Relaxed crystal structures

Tb6As5 (C2/m), relaxed in r2SCAN:
{"group": "C2/m", "cell": {"a": 7.094, "b": 12.269, "c": 7.098, "beta": 109.46}, "sites": [["Tb", "4i", 0.2452, 0, 0.7549], ["Tb", "8j", 0.2463, 0.1696, 0.2483], ["As", "2a", 0, 0, 0], ["As", "4g", 0, 0.3335, 0], ["As", "4h", 0, 0.1666, 0.5]]}
